Relaxed structures from a DFT study of one Pt atom on free-standing monolayer 1T-ZrS2 with one S vacancy in the upper face

They can include metastable forms and reference structures, such as a clean host or a free molecule. Learned potentials proposed many of the starting structures, and made any amorphous part.

A slab (PtS31Zr16), relaxed in r2SCAN+rVV10:
48
Lattice="14.7135 0 0 -7.3568 12.7423 0 0 0 17" pbc="T T F"
S 5.392 11.757 6.527
S 10.808 2.272 6.658
S 7.398 8.19 6.713
S 0.044 2.029 6.834
S 3.814 2.197 6.802
S 1.871 5.284 6.834
S 3.696 8.427 6.807
S -0.051 8.486 6.833
S 1.739 11.742 6.759
S 7.287 2.165 6.938
S -1.881 5.334 6.859
S 5.527 5.285 6.929
S 9.164 5.409 7.049
S -5.52 11.668 7.013
S -1.93 11.671 6.993
S -3.804 8.534 7.097
Zr 7.16 10.4 7.592
Zr 12.579 1.236 7.845
Zr 2.085 1.232 8.102
Zr 3.543 10.637 8.088
Zr -0.004 4.258 8.235
Zr 1.842 7.429 8.23
Zr 9.106 1.074 8.324
Zr -1.818 7.435 8.321
Zr -0.049 10.61 8.27
Zr 5.579 1.071 8.446
Zr 3.71 4.334 8.408
Zr 7.358 4.26 8.439
Zr 10.976 4.341 8.37
Zr 5.529 7.382 8.37
Zr -3.684 10.608 8.605
Zr 9.226 7.502 8.704
S 11.148 0.033 9.509
S 12.876 3.024 9.58
S 5.496 9.748 9.555
S 1.794 3.124 9.707
S 0.028 6.331 9.713
S 1.901 9.591 9.657
S 3.577 0.109 9.806
S 9.215 3.152 9.816
S 3.639 6.44 9.808
S -1.684 9.52 9.835
S 0.037 12.726 9.829
S 5.489 3.199 9.872
S -3.562 6.289 9.902
S 7.262 6.342 9.927
Pt 7.764 9.619 9.946
S -4.802 9.299 10.473

A slab (PtS31Zr16), relaxed in r2SCAN+rVV10:
48
Lattice="14.7135 0 0 -7.3568 12.7423 0 0 0 17" pbc="T T F"
Pt 12.796 3.318 6.7
S 10.81 2.081 7.042
S 3.85 2.221 7.135
S 0.007 1.996 7.22
S -1.827 5.546 7.187
S 7.358 8.315 7.171
S 7.338 2.146 7.339
S 1.867 5.341 7.275
S 5.538 5.31 7.336
S 9.167 5.309 7.308
S 0.001 8.534 7.337
S 3.687 8.495 7.339
S -3.686 8.51 7.359
S -5.575 11.694 7.352
S -1.829 11.691 7.353
S 1.825 11.662 7.351
S 5.58 11.703 7.37
Zr 2.122 1.23 8.415
Zr 12.591 1.193 8.498
Zr 7.365 10.287 8.49
Zr -0.01 4.241 8.639
Zr 11.017 4.274 8.693
Zr 1.826 7.445 8.743
Zr 5.61 1.061 8.817
Zr 9.145 1.076 8.794
Zr 7.357 4.246 8.822
Zr 3.7 4.331 8.779
Zr -1.824 7.434 8.802
Zr 5.477 7.368 8.815
Zr 9.26 7.356 8.812
Zr -3.675 10.617 8.781
Zr 0.007 10.628 8.787
Zr 3.67 10.612 8.782
S 11.081 0.044 10.145
S 3.571 0.084 10.111
S 1.809 3.094 10.054
S 12.904 3.12 10.122
S 5.597 9.59 10.144
S 9.119 9.582 10.148
S 5.498 3.2 10.233
S 9.227 3.208 10.198
S 0.004 6.315 10.174
S 7.361 6.371 10.239
S -1.864 9.571 10.233
S 1.854 9.554 10.23
S 7.365 0.016 10.3
S 11.054 6.321 10.259
S 3.652 6.37 10.275

A slab (PtS31Zr16), relaxed in r2SCAN+rVV10:
48
Lattice="14.7135 0 0 -7.3568 12.7423 0 0 0 17" pbc="T T F"
S 3.845 2.222 6.942
S 10.864 2.223 6.94
S 0 2.349 6.889
S 7.356 8.303 6.941
S -5.328 11.571 6.893
S 5.323 11.571 6.89
Pt -0.003 0.003 7.02
S 7.354 2.157 7.174
S 5.542 5.294 7.173
S 9.166 5.295 7.173
S -1.877 5.355 7.159
S 1.874 5.354 7.16
S -3.66 8.443 7.16
S 3.656 8.442 7.159
S -0.001 8.495 7.177
S -1.787 11.693 7.159
S 1.781 11.692 7.157
Zr 2.095 1.212 8.233
Zr 12.614 1.213 8.232
Zr 7.354 10.322 8.234
Zr -0.001 4.241 8.519
Zr -3.688 10.623 8.52
Zr 3.684 10.623 8.517
Zr 5.579 1.047 8.608
Zr 9.13 1.047 8.606
Zr 3.693 4.313 8.608
Zr 11.016 4.312 8.605
Zr -1.826 7.445 8.642
Zr 1.821 7.445 8.643
Zr 5.469 7.386 8.604
Zr 9.239 7.386 8.608
Zr -0.002 10.602 8.637
Zr 7.355 4.248 8.705
S 3.574 0.054 9.903
S 11.136 0.054 9.901
S 1.831 3.071 9.903
S 12.878 3.071 9.902
S 5.611 9.62 9.902
S 9.096 9.621 9.903
S -0.002 6.315 10.049
S -1.89 9.587 10.048
S 1.886 9.588 10.048
S 7.355 0.018 10.109
S 5.492 3.173 10.057
S 9.219 3.172 10.056
S 3.694 6.363 10.111
S 7.355 6.402 10.056
S 11.016 6.362 10.11

A slab (PtS31Zr16), relaxed in r2SCAN+rVV10:
48
Lattice="14.7135 0 0 -7.3568 12.7423 0 0 0 17" pbc="T T F"
S -0.049 2.144 6.971
S -5.527 11.632 6.971
S 5.43 11.632 6.975
S 3.683 2.129 7.075
S 10.933 2.129 7.08
S -1.914 5.288 7.099
S 1.817 5.289 7.098
S -3.736 8.445 7.099
S 3.64 8.445 7.1
S 7.308 8.407 7.08
S -0.048 8.47 7.107
S -1.87 11.675 7.098
S 1.774 11.675 7.1
S 7.308 2.113 7.157
S 5.482 5.276 7.157
S 9.134 5.276 7.158
Zr 1.778 1.029 8.38
Zr 12.839 1.03 8.385
Zr 7.309 10.608 8.385
Zr -0.048 4.22 8.491
Zr -1.888 7.407 8.545
Zr 1.791 7.407 8.547
Zr -3.728 10.595 8.492
Zr -0.048 10.594 8.547
Zr 3.633 10.595 8.493
Zr 5.465 1.036 8.566
Zr 9.152 1.036 8.568
Zr 3.627 4.218 8.566
Zr 7.308 4.222 8.631
Zr 10.99 4.219 8.568
Zr 5.471 7.412 8.568
Zr 9.146 7.412 8.568
S 1.756 3.101 9.93
S 12.861 3.102 9.932
S 5.503 9.589 9.934
S 9.115 9.59 9.932
S -3.796 12.717 9.93
S 3.697 12.717 9.934
S 5.448 3.148 10.028
S 9.167 3.149 10.029
S -0.049 6.325 9.964
S 3.619 6.351 10.003
S 7.308 6.368 10.029
S 10.998 6.352 10.004
S -1.906 9.541 9.964
S 1.809 9.542 9.964
S -0.049 12.705 10.003
Pt 7.309 12.717 9.969
